Relaxed crystal structures

As2O3 (Fdd2), relaxed in r2SCAN+rVV10:
{"group": "Fdd2", "cell": {"a": 16.942, "b": 8.372, "c": 4.593}, "sites": [["As", "16b", 0.068, 0.1159, 0.826], ["O", "8a", 0, 0, 0.0423], ["O", "16b", 0.0949, 0.2401, 0.1232]]}

As2O3 (P21/c), relaxed in r2SCAN+rVV10:
{"group": "P2_1/n", "cell": {"a": 8.027, "b": 4.554, "c": 8.959, "beta": 77.62}, "sites": [["As", "4e", 0.6151, 0.8272, 0.3056], ["As", "4e", 0.1787, 0.2718, 0.3755], ["O", "4e", 0.6741, 0.4477, 0.2866], ["O", "4e", 0.2187, 0.111, 0.1855], ["O", "4e", 0.9639, 0.3624, 0.3687]]}
